Relaxed structures from a DFT study of an O vacancy near the interface of orthorhombic Hf0.5Zr0.5O2(100) on amorphous SiO2

They can include metastable forms and reference structures, such as a clean host or a free molecule. Learned potentials proposed many of the starting structures, and made any amorphous part.

A periodic cell (Hf50O347Si74Zr50, charge +2), relaxed in HSE06:
521
Lattice="11.3553 11.343 0 -11.2586 11.343 0 0 0 25.8547" pbc="T T T"
O 2.978 6.088 0.043
O -1.515 19.333 0.017
O 0.723 1.186 0.073
O -1.56 7.964 0.11
O -4.522 12.413 0.144
O 2.975 17.277 0.13
O -0.037 21.595 0.118
O 0.439 6.806 0.225
O -6.267 7.555 0.154
O 5.044 7.703 0.205
O -3.978 8.83 0.159
O 7.349 8.899 0.235
O 0.009 10.134 0.188
O 6.859 12.442 0.212
O -1.916 1.929 0.266
O -1.928 13.205 0.305
O -6.215 15.636 0.317
O 0.439 18.12 0.317
O -8.798 10.783 0.398
O 2.544 10.936 0.364
O 4.998 15.457 0.37
Hf 1.21 5.009 0.783
Hf -7.714 9.062 0.83
Zr 2.476 13.143 0.935
Zr -2.129 15.487 0.933
Hf 1.161 16.283 0.912
Zr -2.117 4.167 0.974
Hf 3.636 9.288 0.951
Zr -4.452 10.655 1.237
Zr 4.642 5.926 1.29
Zr 6.825 10.698 1.291
Hf -5.326 14.233 1.268
Zr 4.724 17.117 1.305
Zr 0.042 19.908 1.26
Hf -3.103 7.409 1.39
Zr 0.014 8.448 1.385
Hf -0.774 11.884 1.415
Hf 10.471 11.933 1.436
Zr -8.748 12.8 1.375
Hf 5.998 14.12 1.359
Hf -3.024 18.767 1.382
O -2.51 10.73 1.725
O 8.784 10.782 1.778
O 4.3 12.992 1.788
O -0.255 3.883 1.899
O -4.715 6.225 1.901
O 1.953 8.594 1.86
O -0.35 15.123 1.859
O -4.66 17.642 1.883
O 1.954 19.892 1.888
O -6.895 13.266 2.15
O 2.9 5.58 2.444
O 5.26 10.098 2.366
O -6.096 10.195 2.361
O -3.651 14.734 2.401
O 7.725 14.7 2.448
O 2.058 14.761 2.424
O 0.756 1.077 2.546
O 0.951 12.452 2.457
O -2.405 5.613 2.607
O 4.19 7.834 2.632
O -7.124 7.926 2.595
O -1.565 7.99 2.631
O -2.376 16.967 2.583
O 3.226 16.957 2.637
O -1.395 19.289 2.573
O 2.101 3.157 2.68
O -4.637 12.302 2.66
O -0.251 21.558 2.744
O -0.307 10.225 2.76
O 6.521 12.368 2.76
O 0.584 6.628 2.905
O -3.931 8.832 2.865
O 7.461 8.778 2.93
O -6.049 15.666 2.91
O 0.748 17.631 2.944
O 5.322 15.449 2.968
O -1.553 1.74 3.082
O 2.991 10.851 3.1
O -8.349 11.425 3.055
O -1.48 13.006 3.073
Zr 0.207 2.864 3.648
Zr 2.391 7.459 3.593
Zr -6.41 11.798 3.574
Zr 4.613 11.896 3.625
Zr 0.301 14.214 3.601
Zr -4.212 16.532 3.637
Zr 2.473 18.701 3.609
Zr -4.244 5.125 3.655
Zr -2.084 9.749 3.744
Zr 9.232 9.713 3.741
Hf 3.375 4.261 3.893
Hf 5.638 8.626 3.948
Hf -5.666 8.564 3.951
Hf 1.233 10.942 4.013
Hf -3.278 13.207 3.982
Hf 7.97 13.188 4.032
Hf 3.46 15.454 4.013
Hf -0.966 17.666 4.019
Hf -1.043 6.384 4.061
Hf -10.116 10.95 4.064
O -5.459 6.569 4.483
O 5.841 6.597 4.495
O 1.282 8.888 4.541
O 3.562 13.39 4.484
O -0.914 15.617 4.519
O 1.402 20.246 4.533
O -0.831 4.343 4.59
O -3.244 11.175 4.554
O 8.137 11.161 4.565
O 2.713 5.864 5.003
O -6.252 10.315 4.998
O 5.064 10.373 5.018
O 0.531 12.674 5.039
O -3.976 14.932 5.019
O 0.478 1.32 5.125
O -1.75 8.14 5.088
O 7.346 14.934 5.068
O 2.8 17.189 5.106
O -1.682 19.463 5.056
O -2.841 5.846 5.236
O 3.934 8.116 5.248
O -5.225 12.689 5.215
O 1.717 14.932 5.218
O -2.793 17.199 5.218
O 1.917 3.431 5.273
O -7.364 8.09 5.253
O -0.63 10.419 5.294
O -0.531 21.747 5.311
O 6.233 12.67 5.352
O -4.316 8.868 5.637
O 6.985 8.869 5.634
O -6.591 15.612 5.597
O 0.2 6.593 5.731
O -8.746 11.225 5.677
O 2.463 11.151 5.748
O -2.119 13.4 5.741
O 9.226 13.427 5.75
O 4.738 15.646 5.7
O 0.251 17.931 5.701
Zr -2.218 4.116 6.332
Zr 4.558 6.373 6.26
Zr 0.057 8.684 6.293
Zr -4.47 10.926 6.283
Zr 6.823 10.916 6.288
Zr 2.342 13.189 6.297
Zr -2.166 15.457 6.296
Zr 4.611 17.703 6.291
Zr 0.107 19.994 6.298
Zr -9.081 13.121 6.509
Hf 1.317 5.138 6.644
Hf -3.204 7.463 6.613
Hf -7.685 9.703 6.598
Hf 3.623 9.713 6.611
Hf -0.917 12.019 6.623
Hf -5.429 14.292 6.63
Hf -3.16 18.799 6.587
Hf 10.322 11.995 6.661
Hf 5.882 14.252 6.678
Hf 1.398 16.511 6.651
O -4.893 6.284 7.121
O 1.901 8.616 7.144
O -7.159 13.169 7.098
O -4.867 17.605 7.093
O -0.363 3.98 7.181
O -2.668 10.878 7.178
O 8.637 10.867 7.2
O 4.161 13.139 7.205
O -0.333 15.376 7.165
O 1.953 19.989 7.153
O 3.096 5.678 7.612
O -5.946 10.282 7.613
O 5.382 10.26 7.645
O 0.855 12.52 7.597
O -1.389 19.322 7.633
O 0.727 1.135 7.69
O -1.428 7.993 7.655
O -3.662 14.821 7.696
O 7.654 14.818 7.723
O 3.175 17.048 7.68
O 4.247 7.995 7.848
O -0.303 10.264 7.831
O -2.514 17.067 7.833
O -2.539 5.72 7.851
O -7.062 8.029 7.862
O -4.771 12.552 7.905
O 2.017 14.783 7.932
O -0.268 21.576 7.865
O 1.926 3.401 8.01
O 6.541 12.541 7.989
O 0.738 6.274 8.322
O -3.814 8.617 8.307
O 7.492 8.587 8.304
O -8.295 10.947 8.317
O 0.793 17.668 8.323
O -1.585 1.807 8.431
O 3.056 10.853 8.378
O -1.51 13.148 8.403
O -6.057 15.346 8.371
O 5.277 15.353 8.417
Zr -4.38 5.251 8.928
Zr 2.474 7.452 8.867
Zr -2.106 9.775 8.892
Zr 9.181 9.751 8.916
Zr -6.533 12.024 8.934
Zr -4.335 16.597 8.909
Zr 2.539 18.8 8.89
Zr 0.119 2.916 9.03
Zr 4.771 12.006 8.972
Zr 0.216 14.257 8.95
Hf -1.109 6.464 9.199
Hf -10.117 10.831 9.198
Hf 1.207 10.851 9.15
Hf -1.064 17.781 9.175
Hf -5.622 8.73 9.288
Hf 5.677 8.729 9.284
Hf -3.35 13.306 9.334
Hf 3.406 4.053 9.368
Hf 7.943 13.296 9.378
Hf 3.46 15.402 9.363
O 1.185 8.788 9.64
O -5.616 6.646 9.684
O 5.683 6.636 9.671
O 1.258 20.138 9.669
O -0.961 15.727 9.811
O -1.004 4.405 9.85
O -3.045 11.315 9.942
O 8.274 11.308 9.969
O -7.752 13.334 9.974
O 3.57 13.341 9.995
O 0.673 12.592 10.096
O 0.593 1.234 10.156
O 2.719 5.847 10.23
O -1.727 8.198 10.233
O -6.153 10.516 10.19
O 5.157 10.493 10.242
O -1.663 19.513 10.226
O 2.772 17.2 10.25
O -2.903 6.006 10.406
O -0.613 10.417 10.36
O -3.972 15.083 10.386
O 7.341 15.082 10.421
O -2.861 17.342 10.39
O -0.57 21.735 10.392
O -7.42 8.233 10.546
O 3.874 8.227 10.526
O -5.091 12.838 10.591
O 6.224 12.826 10.643
O 1.644 14.916 10.62
O 1.59 3.562 10.671
O -4.311 8.994 10.931
O 7.029 8.989 10.91
O 0.002 6.592 11.011
O -6.609 15.675 11.033
O 4.703 15.679 11.047
O 0.043 17.916 11.002
O -2.14 2.246 11.141
O -9.045 10.871 11.126
O 2.237 10.869 11.112
O -2.122 13.585 11.118
Zr 4.433 6.44 11.437
Zr 0.116 8.706 11.449
Zr -2.287 4.31 11.52
Zr -9.101 12.923 11.542
Zr 2.209 12.916 11.518
Zr -2.233 15.651 11.485
Zr 4.492 17.775 11.454
Zr 0.156 20.018 11.46
Zr -4.592 11.004 11.656
Zr 6.733 10.988 11.686
Hf -1.289 11.79 11.667
Hf 10.042 11.788 11.695
Hf -3.092 7.598 11.84
Hf -3.04 18.929 11.833
Hf 1.204 5.295 11.877
Hf 1.269 16.636 11.855
O 6.362 6.42 12.136
Hf -5.37 14.425 12.112
Hf 5.937 14.415 12.13
O -4.939 6.412 12.155
O 1.806 8.274 12.276
Hf -7.979 9.514 12.337
Hf 3.333 9.539 12.321
O 1.851 19.589 12.283
O -0.406 15.361 12.495
O 0.267 1.513 12.641
O -0.462 4.013 12.551
O -2.882 11.157 12.565
O 8.448 11.159 12.591
O 0.302 12.856 12.587
O 2.986 5.851 12.822
O 3.046 17.178 12.833
O -1.424 8.213 12.873
O -0.372 10.363 12.939
O -1.382 19.556 12.884
O -2.543 5.845 12.99
O 3.506 12.337 12.95
O -7.814 12.368 12.98
O -2.496 17.18 12.977
O -0.293 21.693 12.956
O -6.163 10.428 13.053
O 5.162 10.411 13.071
O -5.202 12.64 13.109
O 6.115 12.633 13.14
O -6.702 7.772 13.181
O 4.599 7.778 13.162
O -3.82 15.192 13.21
O 7.495 15.191 13.227
O 1.88 3.303 13.309
O 1.93 14.629 13.263
Si 0.313 14.241 13.398
Si 0.27 2.898 13.457
O -4.036 8.326 13.52
O 7.269 8.33 13.505
Si -5.211 7.272 13.573
Si 6.089 7.279 13.555
O -6.74 14.792 13.566
O 4.559 14.776 13.57
O 0.796 5.876 13.791
Si -6.485 11.875 13.778
Si 4.826 11.86 13.78
O 0.841 17.203 13.772
Si -0.986 9.304 14.02
Si -0.92 20.639 14.032
Si -3.459 16.534 14.139
Si -3.496 5.189 14.154
O -8.61 9.867 14.191
O 2.695 9.889 14.176
Si 2.276 6.156 14.33
Si 2.316 17.472 14.329
Si 3.166 3.535 14.406
Si 3.196 14.853 14.39
O -4.818 6.06 14.617
O -4.784 17.406 14.594
O 0.3 8.755 14.804
O -0.242 14.037 14.844
O 0.358 20.068 14.817
O -0.272 2.675 14.911
O -2.127 9.598 15.121
O 9.219 9.611 15.146
O 2.909 4.926 15.173
O 2.526 7.479 15.193
Si 1.863 8.963 15.19
O 2.924 16.231 15.174
O 2.58 18.788 15.197
Si 1.92 20.273 15.2
O -6.508 12.015 15.401
O 4.785 11.993 15.401
O -2.598 4.991 15.474
O -8.373 13.728 15.51
O 2.905 13.687 15.471
O -2.585 16.35 15.475
O 0.402 11.639 15.95
O -10.872 11.642 16.049
Si -0.238 1.766 16.25
Si -0.186 13.118 16.172
O -1.779 7.349 16.437
Si 4.136 13.147 16.37
Si -7.143 13.164 16.393
O 5.109 14.45 16.528
O -1.725 18.695 16.458
Si -2.104 8.933 16.616
O -1.731 12.937 16.584
O -6.155 14.449 16.57
Si -2.013 20.286 16.638
Si -1.888 5.766 16.724
O 1.767 9.582 16.701
O 9.57 12.906 16.656
Si -1.847 17.108 16.719
O 1.844 20.88 16.714
O -0.449 16.349 17.018
O -0.497 5.017 17.086
Si 0.516 10.515 17.14
Si 0.625 21.828 17.199
O 0.628 13.989 17.258
O 0.548 2.64 17.354
O -3.527 9.117 17.416
O 7.82 9.15 17.416
O -0.874 9.685 17.366
O -3.736 14.34 17.413
O 7.536 14.367 17.365
O -0.78 21.018 17.415
Si -5.196 14.86 17.805
Si 6.07 14.885 17.753
O -7.573 12.715 17.897
O 3.705 12.705 17.873
Si -2.49 13.472 17.897
Si 8.758 13.497 17.917
O -2.703 5.559 18.079
Si -0.135 15.154 18.082
O 6.117 16.469 18.113
O -2.618 16.874 18.1
Si -0.218 3.82 18.161
O -5.153 16.44 18.172
O 0.738 11.391 18.492
O -10.392 11.275 18.573
O -1.572 3.112 18.735
O -2.985 12.192 18.722
O -1.453 14.423 18.707
O 8.177 12.27 18.774
Si -4.252 8.873 18.873
Si 7.162 8.897 18.897
Si -4 5.778 18.97
Si -3.909 17.114 19.003
O -5.872 8.988 19.13
O -5.685 14.021 19.095
O 5.566 14.069 19.05
O 5.566 9.115 19.211
O -4.01 7.343 19.288
O 7.334 7.346 19.254
Si 4.266 13.162 19.345
O 0.772 15.68 19.278
O 0.676 4.311 19.385
Si -6.991 13.118 19.379
O 1.328 18.247 19.682
O 1.547 6.773 19.756
O 0.795 9.28 19.801
O -3.591 9.924 19.904
O 7.972 9.873 19.9
Si 0.352 10.811 19.954
Si -2.738 11.282 20.023
Si 8.572 11.359 20.043
O -6.562 11.776 20.145
Si 0.426 22.282 20.061
O -1.213 10.887 20.221
O 10.153 11.33 20.204
O 4.718 11.865 20.17
O 0.587 20.697 20.183
Si 1.235 16.77 20.337
O -3.872 4.991 20.364
O -8.218 8.712 20.412
O 3.293 13.979 20.369
O -3.777 16.37 20.423
Si 1.206 5.357 20.464
Si 1.687 8.184 20.531
O 3.222 8.685 20.501
O -7.905 13.9 20.478
Si -6.609 8.721 20.567
Si 4.823 8.807 20.637
Si 1.612 19.553 20.597
O 2.704 16.439 20.893
O 2.538 4.864 21.196
O 1.062 11.592 21.162
O -10.142 11.728 21.22
O -6.179 15.698 21.245
O -6.131 7.349 21.294
O 5.392 7.46 21.331
O -3.148 12.172 21.283
O 5.123 15.601 21.267
O 8.003 12.069 21.352
Si 3.586 15.209 21.413
Si 3.627 3.763 21.562
O 0.238 16.827 21.622
O 0.132 5.615 21.651
O -6.167 9.828 21.666
O 5.174 9.951 21.734
Si -6.501 11.393 21.719
Si 4.748 11.497 21.75
Si -4.653 15.908 21.695
Si 6.648 15.878 21.658
O 1.008 8.045 22.006
O 1.202 19.201 22.13
O -4.026 14.529 22.233
O 7.34 14.539 22.205
O 3.317 11.675 22.422
Si -3.948 12.938 22.416
O -7.88 11.599 22.495
O -5.416 12.281 22.516
Si 7.294 12.957 22.453
Si 1.736 11.855 22.59
O 5.773 12.433 22.579
Si -9.446 11.886 22.653
O -4.748 5.706 22.779
Si 0.439 6.733 22.788
Si -5.807 6.927 22.821
O -4.68 17.058 22.842
Si 0.526 17.89 22.812
Si 5.6 7.005 22.867
O 3.31 14.968 22.996
O 1.405 13.335 23.166
O -7.655 14.768 23.156
O 1.587 1.982 23.338
O 4.18 6.723 23.565
O 4.189 17.88 23.595
O -0.892 6.856 23.695
O -5.108 8.138 23.669
O 6.314 8.187 23.741
O 1.238 10.794 23.722
O -0.813 18.096 23.683
O 1.664 6.351 23.757
O -10.029 10.832 23.758
O -3.115 12.707 23.793
O 8.146 12.744 23.819
O 1.673 17.395 23.834
Si 2.497 14.121 24.106
Si 2.657 2.763 24.316
Si 2.913 7.01 24.547
Si 2.918 18.114 24.575
O 3.362 13.083 24.971
O 2.764 19.662 25.037
O 2.803 8.535 25.067
Si -5.348 8.605 25.169
Si 5.99 8.709 25.209
Si -1.084 6.476 25.269
Si 1.183 10.986 25.308
Si -10.131 11.07 25.332
Si -3.29 13.221 25.283
Si 8.034 13.284 25.304
Si -1.028 17.797 25.273
O 1.872 3.737 25.351
O -7.853 13.158 25.401
O -0.621 4.835 25.513
O 1.859 14.862 25.472
O -0.567 16.145 25.521
O -6.064 10.006 25.581
O 5.318 10.139 25.582
O -3.75 14.741 25.604
O 7.559 14.78 25.682
O -2.647 5.917 25.839
O 0.648 12.461 25.785
O -2.587 17.264 25.828
